Relaxed surfaces of ScRu2B2 (Fddd)

Miller indices refer to the conventional cell with roughly a = 6.8 Å, b = 8.5 Å, c = 9.2 Å. A slab's termination, or an adsorbate's site, needn't be the most stable one. Unless it was free, the lattice is the bulk crystal's, which may come from another functional.

A (111) slab (8 B, 8 Ru and 4 Sc atoms), relaxed in RPBE:
20
Lattice="5.5016 0 0 -2.1394 5.3928 0 0 0 23.0438" pbc="T T F"
B 2.816 3.205 7.796
Sc 4.299 1.045 7.864
Ru 1.47 1.705 7.944
B 2.268 0.179 8.986
Ru -1.193 3.895 8.96
Ru 1.564 4.108 9.221
B 0.148 2.475 9.477
Ru 0.785 0.777 10.426
B 3.014 4.379 10.647
Sc 3.516 1.791 11.048
Sc 0.763 3.66 11.996
B 1.265 1.071 12.396
Ru 3.493 4.673 12.618
B 4.131 2.976 13.567
Ru 2.715 1.343 13.823
Ru -0.03 1.555 14.084
B 2.011 5.271 14.058
Ru 2.809 3.745 15.1
B 1.462 2.245 15.248
Sc -0.02 4.405 15.18

A (111) slab with H added as an adsorbate (16 B, 1 H, 16 Ru and 8 Sc atoms), relaxed in RPBE with the first 20 atoms held:
41
Lattice="3.3622 5.3928 0 -7.6411 5.3928 0 0 0 23.0438" pbc="T T F"
B -2.685 3.205 6.546
B -4.825 8.598 6.546
Sc -1.203 1.045 6.614
Sc -3.342 6.438 6.614
Ru -6.171 7.098 6.694
Ru -0.67 7.098 6.694
Ru -1.193 3.895 7.71
B -5.374 5.572 7.736
B 0.128 5.572 7.736
Ru -3.332 9.288 7.71
Ru -3.938 4.108 7.971
Ru 1.564 4.108 7.971
B 0.148 2.475 8.227
B -1.991 7.867 8.227
Ru -6.856 6.17 9.176
Ru -1.354 6.17 9.176
B -2.487 4.379 9.397
B -4.627 9.772 9.397
Sc -1.986 1.791 9.798
Sc -4.125 7.183 9.798
Sc -4.741 3.694 10.749
Sc 0.767 3.632 10.767
B -0.889 6.492 11.136
B -6.386 6.439 11.154
Ru -1.96 4.661 11.356
Ru -4.183 10.057 11.377
B -1.372 2.929 12.287
B -3.507 8.387 12.331
Ru -4.924 6.739 12.563
Ru 0.557 6.673 12.575
B -3.465 5.279 12.762
Ru -2.172 6.959 12.813
Ru -0.037 1.528 12.85
B 1.998 5.237 12.872
Ru -2.716 3.699 13.807
Ru -4.816 9.119 13.879
Sc -0.061 4.33 14.017
Sc -5.447 4.428 13.957
B -6.175 7.63 13.991
B -0.674 7.615 14.021
H -1.969 4.066 15.289

A (111) slab with H added as an adsorbate (16 B, 1 H, 16 Ru and 8 Sc atoms), relaxed in RPBE with the first 20 atoms held:
41
Lattice="3.3622 5.3928 0 -7.6411 5.3928 0 0 0 23.0438" pbc="T T F"
B -2.685 3.205 6.546
B -4.825 8.598 6.546
Sc -1.203 1.045 6.614
Sc -3.342 6.438 6.614
Ru -6.171 7.098 6.694
Ru -0.67 7.098 6.694
Ru -1.193 3.895 7.71
B -5.374 5.572 7.736
B 0.128 5.572 7.736
Ru -3.332 9.288 7.71
Ru -3.938 4.108 7.971
Ru 1.564 4.108 7.971
B 0.148 2.475 8.227
B -1.991 7.867 8.227
Ru -6.856 6.17 9.176
Ru -1.354 6.17 9.176
B -2.487 4.379 9.397
B -4.627 9.772 9.397
Sc -1.986 1.791 9.798
Sc -4.125 7.183 9.798
Sc 0.77 3.682 10.747
Sc -4.73 3.627 10.751
B -0.881 6.436 11.149
B -6.415 6.504 11.145
Ru -2.028 4.657 11.37
Ru -4.102 10.063 11.366
B -1.378 2.978 12.337
B -3.529 8.31 12.271
Ru -4.965 6.674 12.578
Ru 0.573 6.712 12.567
Ru -0.048 1.557 12.845
B -3.527 5.224 12.827
B 2.034 5.245 12.792
Ru -2.194 6.902 12.837
Ru -4.838 9.054 13.812
Ru -2.712 3.712 13.853
Sc -5.6 4.341 13.938
Sc -0.031 4.463 13.908
B -0.704 7.613 13.987
B -6.197 7.564 14.074
H 1.774 2.877 15.174

A (111) slab with N added as an adsorbate (16 B, 1 N, 16 Ru and 8 Sc atoms), relaxed in RPBE with the first 20 atoms held:
41
Lattice="3.3622 5.3928 0 -7.6411 5.3928 0 0 0 23.0438" pbc="T T F"
B -2.685 3.205 6.546
B -4.825 8.598 6.546
Sc -1.203 1.045 6.614
Sc -3.342 6.438 6.614
Ru -6.171 7.098 6.694
Ru -0.67 7.098 6.694
Ru -1.193 3.895 7.71
B -5.374 5.572 7.736
B 0.128 5.572 7.736
Ru -3.332 9.288 7.71
Ru -3.938 4.108 7.971
Ru 1.564 4.108 7.971
B 0.148 2.475 8.227
B -1.991 7.867 8.227
Ru -6.856 6.17 9.176
Ru -1.354 6.17 9.176
B -2.487 4.379 9.397
B -4.627 9.772 9.397
Sc -1.986 1.791 9.798
Sc -4.125 7.183 9.798
Sc -4.723 3.671 10.76
Sc 0.73 3.662 10.78
B -0.863 6.459 11.147
B -6.343 6.448 11.164
Ru -4.153 10.034 11.349
Ru -2.018 4.679 11.366
B -1.375 3 12.365
B -3.454 8.433 12.391
Ru 0.579 6.752 12.575
Ru -4.922 6.873 12.607
Ru -0.041 1.531 12.761
B -3.531 5.347 12.775
B 1.987 5.271 12.763
Ru -2.151 6.963 12.818
Ru -2.738 3.814 13.83
Sc -5.573 4.515 13.938
Ru -4.811 9.251 13.882
B -0.696 7.7 13.974
Sc -0.009 4.377 14.094
B 1.272 2.175 14.198
N 1.381 3.181 15.15

A (111) slab with N added as an adsorbate (16 B, 1 N, 16 Ru and 8 Sc atoms), relaxed in RPBE with the first 20 atoms held:
41
Lattice="3.3622 5.3928 0 -7.6411 5.3928 0 0 0 23.0438" pbc="T T F"
B -2.685 3.205 6.546
B -4.825 8.598 6.546
Sc -1.203 1.045 6.614
Sc -3.342 6.438 6.614
Ru -6.171 7.098 6.694
Ru -0.67 7.098 6.694
Ru -1.193 3.895 7.71
B -5.374 5.572 7.736
B 0.128 5.572 7.736
Ru -3.332 9.288 7.71
Ru -3.938 4.108 7.971
Ru 1.564 4.108 7.971
B 0.148 2.475 8.227
B -1.991 7.867 8.227
Ru -6.856 6.17 9.176
Ru -1.354 6.17 9.176
B -2.487 4.379 9.397
B -4.627 9.772 9.397
Sc -1.986 1.791 9.798
Sc -4.125 7.183 9.798
Sc -4.742 3.629 10.798
Sc 0.767 3.655 10.758
B -0.915 6.441 11.143
B -6.406 6.514 11.161
Ru -4.111 10.059 11.342
Ru -2.032 4.639 11.37
B -3.613 8.314 12.321
B -1.379 2.959 12.368
Ru 0.54 6.738 12.539
B 1.945 5.232 12.664
Ru -5.035 6.689 12.69
B -3.582 5.217 12.791
Ru -2.236 6.89 12.819
Ru -0.086 1.477 12.913
Ru -2.754 3.718 13.842
Ru -4.94 9.155 13.799
Sc -0.058 4.445 13.928
B -0.748 7.607 13.965
Sc -5.667 4.323 14.068
B 1.369 2.317 14.442
N -6.25 6.323 14.422
